Relaxed structures: Imma SiB3(110) on Pnma Sb2Se3(100)

2 cells of SiB3(110) on 2 of Sb2Se3(100), with [1-1-1] along [010]; the film is strained by +3.0% and −3.5% in the plane and +0.2% along its normal. The learned potential PET-MAD placed the film on the substrate, for up to three pairs of terminations. DFT then relaxed up to 6 Å on each side of the interface, with the rest of the substrate held and the rest of the film rigid, and the same atoms of each slab alone.

The interface (168 B, 32 Sb, 48 Se and 56 Si atoms), relaxed in r2SCAN+rVV10:
304
Lattice="-7.983 0 0 -3.9915 -11.6356 0 0 0 64" pbc="T T F"
Se -10.981 -9.415 7.744
Se -6.989 -9.415 7.744
Sb -8.989 -11.11 8.617
Sb -4.997 -11.11 8.617
Se -8.986 -6.355 8.562
Se -4.995 -6.355 8.562
Se -6.986 -1.552 9.741
Se -2.994 -1.552 9.741
Sb -6.991 -7.593 9.806
Sb -3 -7.593 9.806
Sb -8.986 -3.757 10.723
Sb -4.995 -3.757 10.723
Se -8.983 -10.143 10.995
Se -4.991 -10.143 10.995
Se -6.989 -5.22 11.826
Se -2.998 -5.22 11.826
Sb -6.99 -0.424 12.069
Sb -2.999 -0.424 12.069
Se -4.989 -2.251 12.894
Se -0.998 -2.251 12.894
Se -6.985 -8.068 13.849
Se -2.994 -8.068 13.849
Sb -8.981 -6.258 14.628
Sb -4.989 -6.258 14.628
Se -8.981 -11.002 14.84
Se -4.989 -11.002 14.84
Se -6.985 -4.331 15.729
Se -2.994 -4.331 15.729
Sb -10.977 -9.64 16.01
Sb -6.985 -9.64 16.01
Sb -4.989 -1.996 16.729
Sb -0.998 -1.996 16.729
Se -8.981 -7.304 17.01
Se -4.989 -7.304 17.01
Se -6.985 -0.633 17.899
Se -2.994 -0.633 17.899
Sb -6.985 -5.378 18.111
Sb -2.994 -5.378 18.111
Se -8.981 -3.567 18.891
Se -4.989 -3.567 18.891
Se -10.977 -9.385 19.845
Se -6.985 -9.385 19.845
Sb -8.981 -11.196 20.624
Sb -4.989 -11.196 20.624
Se -8.981 -6.451 20.837
Se -4.989 -6.451 20.837
Se -6.985 -1.487 21.726
Se -2.994 -1.487 21.726
Sb -6.985 -7.814 22.006
Sb -2.994 -7.814 22.006
Sb -8.981 -3.822 22.726
Sb -4.989 -3.822 22.726
Se -8.981 -10.149 23.006
Se -4.989 -10.149 23.006
Se -6.985 -5.184 23.896
Se -2.994 -5.184 23.896
Sb -6.985 -0.44 24.108
Sb -2.994 -0.44 24.108
Se -4.989 -2.251 24.887
Se -0.998 -2.251 24.887
Se -2.943 -8.167 25.766
Se -7.012 -8.235 25.898
Sb -4.975 -6.646 26.513
Sb -8.927 -5.71 26.695
Se -8.895 -11.151 27.074
Se -4.846 -11.147 27.171
Se -2.926 -4.091 27.571
Se -7.12 -4.068 27.745
Sb -6.79 -9.681 28.095
Sb -10.915 -9.427 28.051
Sb -1.105 -2.64 28.697
Se -4.929 -7.562 28.927
Se -8.788 -7.243 28.881
Sb -5.47 -1.239 29.235
Sb -2.519 -5.929 30.272
Se -3.3 -0.677 30.55
Se -8.894 -3.983 31.021
Se -5.268 -3.594 31.049
Se -7.021 -0.113 31.059
Sb -6.02 -5.977 31.692
B -10.309 -6.806 32.382
B -4.12 -1.032 32.388
B -5.868 -0.755 32.626
B -5.212 -2.414 32.68
B -4.065 -6.494 32.841
B -3.347 -8.023 32.915
Si -2.122 -3.579 33.023
Si -8.191 -9.422 33.186
B -8.621 -11.338 33.398
B -9.72 -8.179 33.405
B -3.629 -2.348 33.432
B -2.707 -5.458 33.492
B -9.325 -6.498 33.901
B -6.449 -1.93 33.871
B -3.275 -0.676 33.935
Si -1.309 -0.283 33.938
Si -7.339 -6.078 33.959
B -4.518 -7.708 34.08
Si -8.384 -2.449 34.147
Si -6.435 -8.243 34.158
B -6.057 -0.236 34.321
B -5.08 -2.884 34.386
B -3.149 -8.733 34.45
B -4.08 -6.035 34.534
Si -11.558 -10.663 34.713
Si -5.473 -4.746 35.038
B -3.801 -1.913 35.143
B -4.464 -0.08 35.131
B -9.806 -7.75 35.159
B -2.451 -5.94 35.179
B -5.528 -1.531 35.425
B -3.507 -7.375 35.555
B -7.098 -8.936 35.95
B -9.033 -3.074 35.951
B -8.166 -10.379 36.233
B -2.139 -4.544 36.233
B -8.816 -8.593 36.262
B -2.804 -2.752 36.251
Si -5.168 -11.518 36.406
Si -7.19 -5.686 36.481
B -6.531 -10.222 36.964
B -7.539 -7.608 37.007
B -8.527 -4.378 36.982
B -1.537 -1.771 37.027
Si -6.431 -1.551 37.285
Si -4.428 -7.417 37.359
B -9.348 -9.815 37.474
B -6.146 -8.568 37.479
B -3.324 -3.983 37.459
B -8.131 -2.732 37.489
Si -11.073 -10.948 37.593
Si -5.023 -5.148 37.603
B -7.933 -10.764 37.958
B -8.931 -8.179 37.987
B -1.942 -4.946 37.96
B -2.944 -2.361 37.987
Si -10.221 -6.849 38.578
Si -4.234 -1.032 38.578
B -6.645 -9.766 38.688
B -7.319 -7.99 38.716
B -8.64 -3.948 38.688
B -1.332 -2.172 38.716
B -8.364 -9.441 39.044
B -2.377 -3.623 39.044
B -3.961 -10.998 39.41
B -5.957 -5.18 39.41
B -5.645 -10.607 39.745
B -7.641 -4.789 39.745
B -7.03 -6.611 39.752
B -1.043 -0.793 39.752
Si -4.057 -7.76 39.876
Si -6.053 -1.942 39.876
B -4.341 -9.642 40.444
B -6.337 -3.824 40.444
B -5.422 -6.468 40.482
B -7.418 -0.651 40.482
Si -9.048 -10.146 40.835
Si -3.061 -4.329 40.835
B -11.002 -10.633 40.942
B -5.015 -4.815 40.942
B -8.147 -5.968 40.986
B -2.16 -0.15 40.986
Si -10.103 -6.444 41.097
Si -4.116 -0.626 41.097
B -5.745 -10.129 41.446
B -7.74 -4.311 41.446
B -6.824 -6.952 41.484
B -0.837 -1.135 41.484
Si -7.108 -8.834 42.049
Si -1.121 -3.016 42.049
B -4.136 -9.988 42.176
B -5.519 -5.99 42.184
B -6.131 -4.17 42.176
B -7.515 -0.172 42.184
B -5.209 -11.418 42.521
B -7.205 -5.6 42.521
B -2.805 -7.157 42.885
B -4.801 -1.339 42.885
B -3.849 -8.609 43.213
B -4.521 -6.83 43.241
B -5.844 -2.791 43.213
B -6.517 -1.012 43.241
Si -8.926 -9.744 43.348
Si -2.938 -3.926 43.348
B -10.219 -8.418 43.94
B -4.232 -2.601 43.94
B -3.25 -5.83 43.958
B -5.246 -0.012 43.958
Si -6.124 -11.434 44.328
Si -8.12 -5.616 44.328
B -9.834 -6.778 44.437
B -3.846 -0.96 44.437
B -5.026 -8.035 44.455
B -7.022 -2.217 44.455
Si -6.738 -9.191 44.57
Si -8.734 -3.374 44.57
B -3.624 -8.977 44.935
B -5.62 -3.159 44.935
B -4.639 -6.392 44.953
B -6.635 -0.574 44.953
Si -3.933 -10.88 45.544
Si -5.929 -5.062 45.544
B -10.335 -7.979 45.654
B -3.027 -6.203 45.681
B -4.348 -2.161 45.654
B -5.022 -0.385 45.681
B -4.072 -7.653 46.009
B -6.068 -1.836 46.009
B -7.652 -9.21 46.375
B -1.665 -3.392 46.375
B -8.725 -10.641 46.718
B -9.336 -8.819 46.711
B -2.738 -4.823 46.718
B -3.349 -3.002 46.711
Si -7.748 -5.973 46.841
Si -1.76 -0.155 46.841
B -7.117 -10.499 47.447
B -8.032 -7.854 47.409
B -9.113 -4.681 47.447
B -2.045 -2.036 47.409
Si -4.756 -8.359 47.801
Si -6.752 -2.541 47.801
B -6.71 -8.846 47.907
B -8.706 -3.028 47.907
B -9.842 -9.998 47.951
B -3.855 -4.181 47.951
Si -3.815 -10.475 48.062
Si -5.811 -4.657 48.062
B -8.519 -10.983 48.449
B -9.435 -8.342 48.411
B -2.532 -5.165 48.449
B -3.448 -2.524 48.411
Si -2.816 -7.047 49.015
Si -4.812 -1.229 49.015
B -7.215 -10.021 49.15
B -7.826 -8.201 49.142
B -9.21 -4.203 49.15
B -1.839 -2.383 49.142
B -8.9 -9.63 49.486
B -2.913 -3.813 49.486
B -4.5 -11.188 49.85
B -6.496 -5.37 49.85
B -6.216 -10.86 50.207
B -7.539 -6.821 50.178
B -8.212 -5.043 50.207
B -1.552 -1.004 50.178
Si -4.634 -7.957 50.314
Si -6.629 -2.139 50.314
B -4.945 -9.86 50.924
B -5.927 -6.631 50.905
B -6.941 -4.042 50.924
B -7.922 -0.813 50.905
Si -9.796 -9.67 51.295
Si -3.809 -3.852 51.295
B -11.517 -10.812 51.405
B -8.723 -6.257 51.414
B -5.529 -4.994 51.405
B -2.736 -0.44 51.414
Si -10.431 -7.428 51.572
Si -4.444 -1.61 51.572
B -6.329 -10.428 51.911
B -7.317 -7.204 51.87
B -8.325 -4.61 51.911
B -1.33 -1.387 51.87
Si -7.67 -9.111 52.43
Si -1.683 -3.293 52.43
B -4.716 -10.258 52.639
B -6.037 -6.229 52.612
B -6.711 -4.44 52.639
B -8.032 -0.411 52.612
B -7.774 -5.894 52.947
B -1.787 -0.076 52.947
B -3.337 -7.484 53.422
B -5.333 -1.666 53.422
B -4.424 -8.919 53.716
B -5.047 -7.077 53.71
B -6.419 -3.101 53.716
B -7.043 -1.26 53.71
Si -9.318 -10.036 54.024
Si -3.331 -4.218 54.024
B -10.787 -8.826 54.475
B -3.739 -6.096 54.461
B -4.8 -3.009 54.475
B -5.735 -0.279 54.461
Si -8.473 -6.629 54.749
Si -2.486 -0.811 54.749
Si -7.575 -8.751 54.842
Si -1.588 -2.933 54.842
B -5.633 -8.334 54.909
B -10.384 -7.125 54.944
B -7.629 -2.516 54.909
B -4.397 -1.307 54.944
B -5.238 -6.604 55.432
B -7.234 -0.786 55.432
B -4.288 -9.381 55.451
B -6.284 -3.563 55.451
Si -4.794 -11.265 55.728
Si -6.789 -5.447 55.728
B -3.101 -8.259 56.068
B -3.639 -6.729 56.063
B -5.096 -2.442 56.068
B -5.634 -0.912 56.063
B -4.679 -7.954 56.289
B -6.675 -2.136 56.289

The strained slab of Imma SiB3(110) alone (168 B and 56 Si atoms), relaxed in r2SCAN+rVV10:
224
Lattice="-7.983 0 0 -3.9915 -11.6356 0 0 0 38.4" pbc="T T F"
B -10.18 -6.899 7.351
B -4.193 -1.081 7.351
B -3.218 -8.105 7.598
B -3.758 -6.606 7.572
B -5.214 -2.287 7.598
B -5.754 -0.788 7.573
Si -8.069 -9.404 8.06
Si -2.082 -3.586 8.06
B -8.585 -11.301 8.203
B -2.598 -5.483 8.203
B -9.617 -8.218 8.272
B -3.63 -2.4 8.272
B -4.455 -7.707 8.729
Si -7.277 -6.015 8.704
B -6.451 -1.889 8.73
Si -1.29 -0.197 8.704
B -9.217 -6.485 8.754
B -3.23 -0.667 8.754
Si -6.367 -8.153 8.874
Si -8.363 -2.335 8.875
B -3.12 -8.722 9.225
B -4.07 -6 9.167
B -5.116 -2.904 9.225
B -6.066 -0.182 9.167
Si -11.545 -10.608 9.607
Si -5.558 -4.79 9.607
B -2.46 -5.914 9.943
B -4.456 -0.096 9.943
B -9.828 -7.709 9.968
B -3.841 -1.891 9.968
B -3.531 -7.324 10.25
B -5.527 -1.507 10.25
B -7.11 -8.915 10.679
B -1.122 -3.097 10.679
B -8.164 -10.364 11
B -8.828 -8.574 11.038
B -2.177 -4.547 11
B -2.841 -2.756 11.038
Si -5.204 -11.526 11.169
Si -7.2 -5.708 11.169
B -6.54 -10.205 11.715
B -8.536 -4.387 11.715
B -7.542 -7.596 11.771
B -1.555 -1.778 11.771
Si -4.456 -7.362 12.072
Si -6.452 -1.544 12.072
B -9.347 -9.809 12.236
B -6.145 -8.556 12.225
B -3.36 -3.991 12.236
B -8.141 -2.739 12.225
Si -11.074 -10.937 12.351
Si -5.087 -5.119 12.351
B -7.935 -10.758 12.719
B -8.933 -8.176 12.744
B -1.948 -4.941 12.719
B -2.946 -2.358 12.744
Si -10.223 -6.847 13.335
Si -4.236 -1.029 13.335
B -6.647 -9.763 13.445
B -8.642 -3.946 13.445
B -7.321 -7.987 13.472
B -1.334 -2.17 13.472
B -8.366 -9.438 13.8
B -2.379 -3.62 13.8
B -3.963 -10.995 14.166
B -5.959 -5.177 14.166
B -5.647 -10.604 14.502
B -7.032 -6.608 14.509
B -7.643 -4.786 14.502
B -1.045 -0.79 14.509
Si -4.059 -7.757 14.632
Si -6.054 -1.939 14.632
B -4.343 -9.639 15.201
B -5.424 -6.466 15.239
B -6.339 -3.821 15.201
B -7.42 -0.648 15.239
Si -9.05 -10.143 15.592
Si -3.063 -4.326 15.592
B -11.004 -10.63 15.698
B -8.149 -5.965 15.742
B -5.016 -4.812 15.698
B -2.162 -0.147 15.742
Si -10.105 -6.441 15.853
Si -4.118 -0.624 15.853
B -5.746 -10.127 16.202
B -6.826 -6.95 16.241
B -7.742 -4.309 16.202
B -0.839 -1.132 16.241
Si -7.11 -8.831 16.806
Si -1.123 -3.013 16.806
B -4.138 -9.985 16.933
B -5.521 -5.987 16.941
B -6.133 -4.168 16.933
B -7.517 -0.17 16.941
B -5.211 -11.415 17.277
B -7.207 -5.597 17.277
B -2.807 -7.154 17.642
B -4.803 -1.337 17.642
B -3.851 -8.606 17.969
B -4.523 -6.827 17.998
B -5.846 -2.788 17.969
B -6.519 -1.009 17.998
Si -8.928 -9.742 18.105
Si -2.94 -3.924 18.105
B -10.221 -8.416 18.696
B -3.252 -5.827 18.715
B -4.234 -2.598 18.696
B -5.248 -0.009 18.715
Si -6.126 -11.431 19.084
Si -8.122 -5.613 19.084
B -5.028 -8.032 19.212
B -9.836 -6.775 19.194
B -7.024 -2.215 19.212
B -3.848 -0.957 19.194
Si -6.74 -9.189 19.326
Si -8.736 -3.371 19.326
B -3.626 -8.974 19.691
B -4.641 -6.389 19.709
B -5.622 -3.156 19.691
B -6.637 -0.571 19.709
Si -3.935 -10.877 20.3
Si -5.931 -5.059 20.3
B -10.337 -7.976 20.41
B -3.029 -6.2 20.438
B -4.35 -2.158 20.41
B -5.024 -0.382 20.438
B -4.074 -7.651 20.766
B -6.07 -1.833 20.766
B -7.654 -9.207 21.132
B -1.667 -3.389 21.132
B -8.727 -10.638 21.474
B -9.338 -8.817 21.467
B -2.74 -4.821 21.474
B -3.351 -2.999 21.467
Si -7.75 -5.97 21.598
Si -1.762 -0.152 21.598
B -7.119 -10.496 22.204
B -8.034 -7.851 22.166
B -9.115 -4.678 22.204
B -2.047 -2.033 22.166
Si -4.758 -8.356 22.557
Si -6.754 -2.538 22.557
B -9.844 -9.996 22.708
B -6.712 -8.843 22.664
B -3.857 -4.178 22.708
B -8.707 -3.025 22.664
Si -3.817 -10.472 22.819
Si -5.813 -4.654 22.819
B -8.521 -10.98 23.206
B -9.437 -8.339 23.168
B -2.534 -5.162 23.206
B -3.45 -2.521 23.168
Si -2.818 -7.044 23.771
Si -4.814 -1.226 23.771
B -7.216 -10.018 23.907
B -7.828 -8.198 23.898
B -9.212 -4.2 23.907
B -1.841 -2.38 23.898
B -8.902 -9.628 24.243
B -2.914 -3.81 24.243
B -4.502 -11.185 24.607
B -6.498 -5.367 24.607
B -7.541 -6.819 24.935
B -1.554 -1.001 24.935
B -6.218 -10.857 24.963
B -8.214 -5.04 24.963
Si -4.636 -7.954 25.07
Si -6.631 -2.136 25.07
B -4.947 -9.857 25.68
B -5.929 -6.628 25.662
B -6.943 -4.04 25.68
B -7.924 -0.81 25.662
Si -9.798 -9.667 26.051
Si -3.811 -3.849 26.051
B -11.519 -10.809 26.162
B -8.725 -6.255 26.17
B -5.531 -4.991 26.162
B -2.738 -0.437 26.17
Si -10.433 -7.425 26.328
Si -4.446 -1.607 26.328
B -7.319 -7.202 26.627
B -1.332 -1.384 26.627
B -6.331 -10.425 26.667
B -8.327 -4.607 26.667
Si -7.672 -9.108 27.186
Si -1.685 -3.29 27.186
B -4.718 -10.255 27.396
B -6.039 -6.226 27.369
B -6.713 -4.437 27.396
B -8.034 -0.409 27.369
B -7.776 -5.891 27.703
B -1.789 -0.074 27.703
B -3.339 -7.481 28.179
B -5.335 -1.663 28.179
B -4.426 -8.916 28.473
B -5.049 -7.074 28.466
B -6.421 -3.098 28.473
B -7.045 -1.257 28.466
Si -9.32 -10.033 28.781
Si -3.333 -4.216 28.781
B -10.789 -8.824 29.232
B -3.741 -6.094 29.217
B -4.801 -3.006 29.232
B -5.737 -0.276 29.217
Si -8.475 -6.626 29.505
Si -2.488 -0.808 29.505
Si -7.577 -8.748 29.598
Si -1.59 -2.931 29.598
B -5.635 -8.331 29.666
B -10.386 -7.122 29.7
B -7.631 -2.513 29.666
B -4.399 -1.305 29.7
B -4.29 -9.378 30.208
B -5.24 -6.601 30.189
B -6.285 -3.56 30.208
B -7.235 -0.784 30.189
Si -4.795 -11.262 30.484
Si -6.791 -5.445 30.484
B -3.102 -8.257 30.824
B -3.641 -6.727 30.82
B -5.098 -2.439 30.824
B -5.636 -0.909 30.82
B -4.681 -7.951 31.046
B -6.677 -2.133 31.046
